Relaxed surfaces of AgNb3 (P4/mmm)

Miller indices refer to the conventional cell with roughly a = 3.2 Å, c = 7.1 Å. A slab's termination, or an adsorbate's site, needn't be the most stable one. Unless it was free, the lattice is the bulk crystal's, which may come from another functional.

A (001) slab (2 Ag and 6 Nb atoms), relaxed in r2SCAN+rVV10 with the first 4 atoms held:
8
Lattice="3.358 0 0 0 3.358 0 0 0 25.6921" pbc="T T F"
Nb 0 0 10.536
Nb 1.679 1.679 12.011
Ag 0 0 13.681
Nb 1.679 1.679 15.352
Ag 0 0 7.376
Nb 1.679 1.679 9.085
Nb 0 0 16.843
Nb 1.679 1.679 18.235
